Relaxed point defects in Ac4O3I4 (Pmm2)

Each is one defect in a periodic cell, named by the atoms that it adds and removes. Nearby atoms may have rearranged, and its site needn't be the most stable one. Unless it was free, the lattice is the bulk crystal's, which may come from another functional.

O in place of one Ac atom (Ac19I20O16, charge -2, atomic moments summing to 0.3 μB), loosely relaxed in r2SCAN+rVV10:
55
Lattice="8.6127 -8.6462 0 8.6127 0 -8.8882 4.3064 8.6462 8.8882" pbc="T T T"
I 10.711 -2.177 -7.172
I 15.078 -6.445 -7.148
I 12.899 -8.613 -4.428
I 8.591 0.02 -4.357
I 12.881 0.007 -4.365
I 8.636 -4.28 -4.295
I 12.885 -4.297 -4.302
I 17.23 -4.374 -4.115
Ac 15.072 -2.075 -2.652
Ac 19.385 -2.041 -2.678
Ac 10.768 -6.479 -2.551
Ac 6.454 -2.045 -2.591
Ac 6.455 2.129 -2.58
Ac 15.071 2.124 -2.642
Ac 10.753 -2.018 -2.537
O 13.004 -2.163 -1.361
O 17.276 -2.113 -1.382
O 15.153 -0.002 -1.352
O 19.388 0.049 -1.364
O 10.75 0.181 -1.395
O 12.904 6.552 -1.372
O 8.6 -6.431 -1.319
O 12.89 -6.434 -1.289
O 8.514 -2.161 -1.322
O 4.276 -2.135 -1.306
O 2.14 0.04 -1.306
O 6.373 0.007 -1.275
O 17.247 2.209 -1.339
O 8.26 2.222 -1.087
O 13.273 2.222 -1.132
O 10.764 -0.895 -0.272
Ac 8.613 4.333 -0.19
Ac 12.905 4.316 -0.207
Ac 12.927 -4.246 -0.06
Ac 17.242 0.023 -0.11
Ac 12.991 0.106 -0.088
Ac 8.635 -4.249 -0.047
Ac 4.279 0.041 -0.035
Ac 8.547 0.118 -0.029
I 15.121 -2.146 1.743
I 2.12 2.172 1.729
I 10.781 2.252 1.739
I 10.772 6.499 1.708
I 6.429 -2.153 1.791
I 15.135 2.218 1.808
I 6.376 2.246 1.867
I 10.782 -2.428 2.115
I 8.648 0.059 4.408
I 12.943 0.08 4.442
I 8.634 4.382 4.573
I 4.311 4.317 4.785
Ac 10.778 2.174 6.288
Ac 6.464 6.587 6.281
Ac 12.908 0.033 8.807
Ac 8.584 4.355 8.801

O in place of one I atom (Ac20I19O16, charge +1), loosely relaxed in r2SCAN+rVV10:
55
Lattice="8.6127 -8.6462 0 8.6127 0 -8.8882 4.3064 8.6462 8.8882" pbc="T T T"
I 15.125 -6.522 -7.063
I 10.763 -2.166 -7.062
I 8.664 -0.007 -4.363
I 12.87 -0.009 -4.364
I 8.613 -4.362 -4.262
I 12.944 -4.37 -4.255
I 17.242 -4.412 -4.261
I 4.311 -0.022 -4.31
Ac 6.488 -2.15 -2.516
Ac 10.771 -2.193 -2.456
Ac 19.373 -2.158 -2.533
Ac 15.061 -2.138 -2.512
Ac 6.464 2.061 -2.492
Ac 10.769 2.064 -2.462
Ac 15.073 2.08 -2.492
Ac 10.774 -6.529 -2.449
O 17.219 -2.224 -1.252
O 8.629 -6.519 -1.168
O 10.772 -4.368 -1.226
O 4.33 -2.212 -1.231
O 8.611 -2.201 -1.222
O 12.93 -2.196 -1.226
O 19.385 -0.054 -1.241
O 2.161 -0.029 -1.169
O 6.459 -0.048 -1.229
O 10.765 -0.045 -1.202
O 15.075 -0.039 -1.234
O 4.307 2.132 -1.158
O 8.588 2.14 -1.216
O 12.922 2.138 -1.221
O 17.246 2.137 -1.233
O 12.909 6.433 -1.246
Ac 8.645 -4.363 0.026
Ac 12.905 -4.358 0.022
Ac 4.343 -0.082 0.015
Ac 8.618 -0.037 0.038
Ac 12.927 -0.03 0.036
Ac 17.223 -0.047 0.008
Ac 8.619 4.299 0.029
Ac 12.935 4.287 0.045
Ac 17.209 4.285 0.036
Ac 12.889 8.56 0.002
I 6.465 -2.221 1.845
I 15.078 -2.209 1.845
I 6.409 2.133 1.841
I 10.755 2.139 1.83
I 15.094 2.128 1.82
I 10.758 6.441 1.847
I 10.771 -2.189 1.861
I 8.609 -0.034 4.554
I 12.943 -0.011 4.578
I 4.285 4.263 4.64
I 8.618 4.285 4.675
Ac 10.776 2.066 6.392
Ac 6.467 6.5 6.397

O in place of one I atom (Ac20I19O16, charge -1), relaxed in r2SCAN+rVV10:
55
Lattice="8.6127 -8.6462 0 8.6127 0 -8.8882 4.3064 8.6462 8.8882" pbc="T T T"
I 15.073 -6.492 -7.08
I 10.779 -2.127 -7.07
I 4.284 -0.016 -4.351
I 8.647 0.041 -4.436
I 12.92 0.059 -4.426
I 17.281 -4.354 -4.281
I 8.621 -4.339 -4.299
I 12.926 -4.341 -4.3
Ac 10.775 -2.091 -2.571
Ac 6.484 2.092 -2.552
Ac 6.503 -2.126 -2.504
Ac 15.036 -2.144 -2.497
Ac 19.382 -2.104 -2.516
Ac 10.78 2.09 -2.489
Ac 15.07 2.089 -2.505
Ac 10.774 -6.486 -2.35
O 8.496 -6.543 -1.326
O 17.225 -2.19 -1.258
O 8.64 -2.14 -1.278
O 12.909 -2.138 -1.276
O 4.425 2.102 -1.325
O 8.629 2.152 -1.25
O 4.318 -2.163 -1.238
O 2.156 -0.041 -1.178
O 6.481 -0.025 -1.234
O 10.777 0 -1.215
O 15.068 -0.017 -1.231
O 19.362 -0.025 -1.224
O 12.926 2.162 -1.235
O 17.209 2.152 -1.247
O 12.914 6.484 -1.232
Ac 8.608 -8.613 -0.005
Ac 8.83 -4.417 0.024
Ac 12.709 -4.425 0.028
Ac 4.336 -4.325 0.002
Ac 4.33 0.019 -0.015
Ac 8.621 -0.03 0.004
Ac 12.92 -0.033 0.014
Ac 17.219 -0.018 0.004
Ac 8.593 4.305 -0.005
Ac 12.92 4.325 0.023
O 10.765 -5.832 0.215
I 6.489 -2.21 1.781
I 15.052 -2.224 1.772
I 6.454 2.157 1.81
I 10.759 2.161 1.83
I 15.077 2.16 1.8
I 10.762 6.471 1.817
I 10.776 -2.151 1.864
I 8.583 -0.029 4.53
I 12.951 -0.005 4.538
I 4.3 4.298 4.629
I 8.592 4.321 4.644
Ac 10.747 2.101 6.341
Ac 6.467 6.554 6.386

I in place of one Ac atom (Ac19I21O15, charge -2), relaxed in r2SCAN+rVV10:
55
Lattice="8.6127 -8.6462 0 8.6127 0 -8.8882 4.3064 8.6462 8.8882" pbc="T T T"
Ac 8.631 -0.009 -8.861
Ac 12.957 -4.316 -8.715
I 10.784 -2.204 -7.054
I 14.893 -6.686 -6.914
I 8.657 0.097 -4.537
I 8.634 -4.341 -4.388
I 12.936 -4.309 -4.307
I 17.268 -4.308 -4.27
I 4.249 -0.054 -4.327
I 12.918 0.103 -4.318
Ac 15.074 -2.082 -2.568
Ac 6.529 -1.951 -2.61
Ac 6.455 2.137 -2.583
Ac 10.749 -6.545 -2.507
Ac 19.401 -2.156 -2.519
Ac 10.751 -2.085 -2.539
Ac 10.793 2.092 -2.519
Ac 15.127 2.14 -2.448
O 8.637 -1.643 -1.653
O 8.634 -7.031 -1.627
O 12.957 -6.481 -1.289
O 17.219 -2.191 -1.28
O 12.976 -2.12 -1.286
O 6.418 0.067 -1.28
O 8.614 2.176 -1.3
O 4.41 -2.242 -1.199
O 2.239 -0.086 -1.173
O 19.334 -0.085 -1.246
O 15.107 0.021 -1.238
O 10.849 0.076 -1.202
O 12.96 2.202 -1.219
O 17.309 2.208 -1.215
O 12.932 6.444 -1.229
I 7.511 -4.327 -0.595
Ac 12.858 -4.312 -0.096
Ac 8.582 4.313 -0.052
Ac 4.345 0.029 0.028
Ac 8.618 0.008 -0.02
Ac 12.929 -0.013 0.019
Ac 17.244 -0.019 0.005
Ac 12.917 4.315 0.051
I 10.714 -2.214 1.625
I 2.145 2.217 1.654
I 15.116 -2.202 1.781
I 6.488 2.23 1.811
I 10.747 2.182 1.82
I 15.078 2.167 1.814
I 10.731 6.424 1.816
I 6.348 -1.942 2.005
I 12.913 -0.179 4.368
I 8.647 0.007 4.525
I 4.362 4.303 4.659
I 8.683 4.314 4.694
Ac 10.846 1.935 6.289
Ac 6.516 6.524 6.453

I in place of one Ac atom (Ac19I21O15, charge -4), loosely relaxed in r2SCAN+rVV10:
55
Lattice="8.6127 -8.6462 0 8.6127 0 -8.8882 4.3064 8.6462 8.8882" pbc="T T T"
I 14.986 -6.224 -6.949
I 11.11 -2.256 -6.935
I 12.905 -8.552 -4.431
I 8.697 -4.236 -4.392
I 8.683 0.074 -4.386
I 12.964 0.031 -4.291
I 17.264 -4.27 -4.202
I 12.961 -4.273 -4.089
Ac 6.46 -2.093 -2.635
Ac 10.795 -2.071 -2.511
Ac 19.451 -2.087 -2.479
Ac 6.466 2.122 -2.532
Ac 10.705 -6.568 -2.446
Ac 15.132 -2.046 -2.414
Ac 10.821 2.164 -2.442
Ac 15.071 2.13 -2.349
O 18.833 0.055 -1.775
O 12.973 5.745 -1.783
O 8.554 -6.084 -1.552
O 2.467 -0.039 -1.524
O 12.985 -6.436 -1.257
O 4.394 -2.188 -1.328
O 8.621 -2.136 -1.327
O 6.48 -0.007 -1.312
O 8.622 2.15 -1.265
O 12.941 -2.112 -1.207
O 10.792 0.023 -1.202
O 12.907 2.208 -1.153
O 17.209 2.231 -1.168
O 17.227 -2.21 -1.142
O 15.117 0.013 -1.113
Ac 4.275 -0.028 -0.073
Ac 4.355 -4.276 -0.014
Ac 8.579 -4.326 -0.045
Ac 12.919 -4.324 -0.004
Ac 8.595 -0.011 -0.042
Ac 17.432 0.026 0.049
Ac 8.586 4.317 0.025
Ac 12.941 0.027 0.068
Ac 12.937 4.514 0.137
I 12.491 8.117 0.284
I 2.142 2.164 1.602
I 6.457 2.131 1.725
I 10.751 -2.163 1.793
I 15.007 -2.169 1.832
I 6.516 -2.129 1.786
I 10.74 2.129 1.839
I 15.08 2.201 1.817
I 10.329 6.116 2.277
I 8.467 0 4.388
I 4.28 4.115 4.35
I 12.91 -0.009 4.484
I 8.462 4.201 4.761
Ac 10.761 2.132 6.291
Ac 6.439 6.518 6.34

I in place of one Ac atom (Ac19I21O15, charge -1, atomic moments summing to 0.3 μB), relaxed in r2SCAN+rVV10:
55
Lattice="8.6127 -8.6462 0 8.6127 0 -8.8882 4.3064 8.6462 8.8882" pbc="T T T"
Ac 8.626 -0.026 -8.859
Ac 12.964 -4.327 -8.701
I 10.788 -2.194 -7.056
I 14.898 -6.697 -6.884
I 8.687 0.104 -4.528
I 8.657 -4.341 -4.357
I 12.901 -4.304 -4.275
I 17.256 -4.299 -4.275
I 12.907 0.104 -4.314
Ac 15.082 -2.078 -2.569
Ac 6.527 -1.963 -2.603
Ac 6.46 2.144 -2.592
Ac 10.741 -6.627 -2.525
Ac 19.405 -2.154 -2.519
Ac 10.743 -2.017 -2.55
Ac 10.798 2.142 -2.516
Ac 15.131 2.141 -2.443
O 8.648 -7.032 -1.623
O 8.643 -1.642 -1.649
O 12.923 -6.447 -1.301
O 12.943 -2.15 -1.293
O 17.218 -2.191 -1.279
O 6.412 0.078 -1.291
O 8.608 2.191 -1.301
O 4.42 -2.253 -1.197
O 2.245 -0.095 -1.216
O 19.339 -0.086 -1.236
O 15.098 0.012 -1.237
O 10.846 0.084 -1.245
O 12.961 2.207 -1.214
O 17.316 2.205 -1.207
O 12.936 6.434 -1.225
I 7.527 -4.331 -0.572
Ac 12.915 -4.312 -0.075
Ac 4.343 0.017 0.021
Ac 8.61 0.027 -0.024
Ac 12.926 -0.002 0.012
Ac 17.245 -0.021 0.014
Ac 8.591 4.323 -0.039
Ac 12.918 4.314 0.073
I 10.714 -2.228 1.581
I 2.133 2.231 1.602
I 15.094 -2.219 1.779
I 10.747 2.174 1.819
I 15.078 2.155 1.823
I 6.457 2.255 1.8
I 10.738 6.424 1.836
I 6.34 -1.924 2.016
I 12.934 -0.173 4.375
I 8.647 0.01 4.522
I 4.361 4.304 4.643
I 8.54 8.577 4.558
I 8.694 4.304 4.685
Ac 10.845 1.934 6.298
Ac 6.518 6.479 6.452

I in place of one O atom (Ac20I21O14, charge +1), loosely relaxed in r2SCAN+rVV10:
55
Lattice="8.6127 -8.6462 0 8.6127 0 -8.8882 4.3064 8.6462 8.8882" pbc="T T T"
Ac 8.615 0 -8.875
I 10.771 -2.171 -7.109
I 15.055 -6.45 -7.017
I 17.23 -4.219 -4.44
I 13.1 -0.188 -4.432
I 8.64 0.033 -4.352
I 8.577 -4.352 -4.267
I 12.824 -4.28 -4.339
Ac 6.094 2.002 -2.91
Ac 11.111 2.007 -2.93
Ac 10.667 -6.565 -2.579
Ac 6.429 -2.137 -2.596
Ac 10.769 -2.143 -2.579
Ac 15.128 2.074 -2.551
Ac 15.133 -2.184 -2.386
Ac 19.304 -2.157 -2.379
O 12.845 -6.51 -1.374
O 6.425 -0.008 -1.372
O 10.758 -0.011 -1.365
O 12.949 2.148 -1.368
O 4.289 -2.186 -1.311
O 8.589 -2.22 -1.294
O 12.903 -2.208 -1.271
O 2.126 -0.008 -1.261
I 8.609 2.641 -1.282
O 8.576 -6.494 -1.248
O 15.081 -0.01 -1.214
O 19.34 -0.004 -1.16
O 17.218 2.181 -1.245
O 12.883 6.447 -1.206
O 17.213 -2.171 -0.972
Ac 4.306 -0.006 -0.066
Ac 12.861 0.011 -0.068
Ac 8.6 -4.361 -0.003
Ac 12.874 -4.36 -0.023
Ac 8.595 -0.209 -0.008
Ac 12.935 4.29 0.01
Ac 17.195 4.339 0.001
Ac 17.197 0.081 0.091
Ac 8.586 4.79 0.848
I 6.44 -2.181 1.741
I 10.75 -2.194 1.745
I 2.179 2.133 1.84
I 6.429 2.138 1.82
I 10.75 2.136 1.841
I 15.005 2.182 1.811
I 14.787 -1.997 1.923
I 10.966 6.647 2.014
I 17.04 -0.123 4.385
I 8.593 4.324 4.542
I 8.617 -0.069 4.568
I 12.801 -0.06 4.597
I 4.379 4.383 4.575
Ac 10.741 2.066 6.368
Ac 6.409 6.516 6.383

I in place of one O atom (Ac20I21O14, charge -1), loosely relaxed in r2SCAN+rVV10:
55
Lattice="8.6127 -8.6462 0 8.6127 0 -8.8882 4.3064 8.6462 8.8882" pbc="T T T"
Ac 8.61 -0.005 -8.872
I 15.09 -6.482 -7.112
I 10.754 -2.227 -7.025
I 13.024 -4.465 -4.419
I 17.148 -4.233 -4.439
I 4.334 -0.021 -4.367
I 8.603 -0.006 -4.415
I 12.906 0.003 -4.404
Ac 10.774 -2.602 -2.881
Ac 10.798 2.587 -2.858
Ac 10.775 -6.6 -2.551
Ac 19.399 -2.044 -2.606
Ac 15.071 2.126 -2.553
Ac 6.476 -2.111 -2.513
Ac 15.07 -2.111 -2.548
Ac 6.476 2.095 -2.495
O 8.624 -6.521 -1.294
O 8.533 -2.249 -1.255
O 12.999 -2.211 -1.269
O 17.258 -2.123 -1.314
I 10.718 -0.015 -1.344
O 19.407 0.01 -1.251
O 17.237 2.141 -1.289
O 12.977 2.233 -1.298
O 12.918 6.515 -1.299
O 12.895 -6.531 -1.246
O 4.296 -2.146 -1.239
O 2.139 -0.019 -1.198
O 15.125 0.009 -1.18
O 8.54 2.231 -1.249
O 6.413 -0.009 -1.1
Ac 8.649 4.324 -0.052
Ac 8.628 -4.322 -0.028
Ac 12.901 -4.304 -0.039
Ac 17.313 -0.001 -0.009
Ac 12.905 4.321 -0.045
Ac 4.221 -0.005 0.056
Ac 13.284 -0.004 0.259
Ac 8.234 -0.001 0.361
I 10.777 -2.144 1.835
I 10.739 2.146 1.807
I 10.784 6.464 1.801
I 6.348 -2.243 1.891
I 15.207 -2.215 1.864
I 2.13 2.206 1.855
I 15.159 2.225 1.861
I 6.37 2.261 1.89
I 8.585 0.029 4.445
I 12.956 0.012 4.43
I 12.829 4.21 4.431
I 4.401 4.447 4.433
I 8.634 4.327 4.597
Ac 10.783 2.118 6.329
Ac 6.472 6.533 6.35
Ac 8.619 4.313 8.84

I in place of one O atom (Ac20I21O14, charge -3), loosely relaxed in r2SCAN+rVV10:
55
Lattice="8.6127 -8.6462 0 8.6127 0 -8.8882 4.3064 8.6462 8.8882" pbc="T T T"
Ac 12.945 -4.313 -8.856
Ac 8.601 -0.031 -8.79
I 15.022 -6.509 -7.128
I 10.751 -2.209 -7.022
I 13.075 -4.473 -4.608
I 8.431 0.096 -4.54
I 13.075 0.207 -4.549
I 17.177 -4.193 -4.402
I 4.287 -0.022 -4.309
Ac 10.633 -3.202 -2.762
Ac 10.778 2.524 -2.8
Ac 14.987 -2.1 -2.589
Ac 19.407 -2.021 -2.575
Ac 6.527 -2.139 -2.497
Ac 6.418 2.119 -2.505
Ac 15.076 2.172 -2.529
Ac 10.766 -6.447 -2.32
I 10.777 -0.336 -1.783
O 17.214 -2.127 -1.357
O 8.632 2.24 -1.375
O 15.107 0.058 -1.256
O 12.907 2.232 -1.315
O 17.24 2.195 -1.274
O 12.919 6.503 -1.258
O 4.322 -2.156 -1.211
O 6.437 0.011 -1.17
O 19.392 0.001 -1.247
O 8.575 -6.629 -1.095
O 2.155 -0.006 -1.137
O 4.352 2.056 -1.12
O 8.4 -2.17 -1.027
O 13.194 -2.138 -1.049
Ac 17.269 0.017 -0.07
Ac 8.628 4.348 -0.125
Ac 12.929 -4.302 0.021
Ac 12.898 4.327 -0.008
Ac 8.57 -4.338 0.087
Ac 4.286 -0.006 0.09
Ac 8.369 -0.048 0.174
Ac 13.191 -0.026 0.152
I 10.719 2.083 1.63
I 10.801 -2.11 1.844
I 15.13 2.192 1.811
I 6.515 2.301 1.811
I 10.686 6.462 1.75
I 6.402 -2.163 1.924
I 15.232 -2.149 1.87
I 2.155 2.207 1.877
I 12.646 4.184 4.127
I 12.977 0.039 4.506
I 8.659 0.092 4.515
I 4.407 4.486 4.49
I 8.61 4.345 4.634
Ac 10.867 2.197 6.422
Ac 6.488 6.587 6.423

I in place of one O atom (Ac20I21O14, charge +2, atomic moments summing to 0.3 μB), loosely relaxed in r2SCAN+rVV10:
55
Lattice="8.6127 -8.6462 0 8.6127 0 -8.8882 4.3064 8.6462 8.8882" pbc="T T T"
I 10.771 -2.185 -7.135
I 15.071 -6.454 -7.034
I 17.272 -4.229 -4.48
I 13.158 -0.235 -4.463
I 12.852 -4.304 -4.389
I 8.648 0.009 -4.385
I 8.589 -4.35 -4.29
Ac 11.133 1.916 -3.057
Ac 6.141 2.009 -2.907
Ac 10.694 -6.555 -2.591
Ac 10.792 -2.184 -2.601
Ac 6.455 -2.139 -2.589
Ac 15.161 2.048 -2.587
Ac 15.164 -2.224 -2.375
Ac 19.316 -2.128 -2.4
O 12.88 -6.512 -1.384
O 6.47 0.018 -1.378
O 10.78 -0.006 -1.442
O 12.93 2.157 -1.447
O 8.598 -6.489 -1.255
O 4.303 -2.19 -1.316
O 8.619 -2.219 -1.303
O 12.931 -2.22 -1.286
O 2.144 -0.007 -1.273
O 17.228 2.192 -1.263
I 8.718 2.743 -1.299
O 15.107 -0.021 -1.241
O 19.353 -0.004 -1.198
O 12.883 6.425 -1.229
O 17.265 -2.214 -0.933
Ac 4.331 -0.006 -0.072
Ac 12.869 0.011 -0.114
Ac 12.941 4.272 -0.056
Ac 8.626 -4.359 0.005
Ac 12.893 -4.369 -0.023
Ac 4.323 -4.306 0.013
Ac 8.631 -0.195 -0.039
Ac 0.02 0.009 -0.002
Ac 17.221 0.095 0.075
Ac 8.53 4.786 0.921
I 6.478 -2.177 1.716
I 10.783 -2.178 1.719
I 2.216 2.122 1.849
I 6.455 2.129 1.821
I 10.776 2.152 1.835
I 15.002 2.181 1.789
I 14.774 -1.957 1.957
I 10.974 6.629 1.977
I 17.085 -0.105 4.38
I 8.597 4.337 4.533
I 8.655 -0.082 4.567
I 12.809 -0.052 4.611
I 4.379 4.376 4.574
Ac 10.767 2.092 6.354
Ac 6.435 6.545 6.358
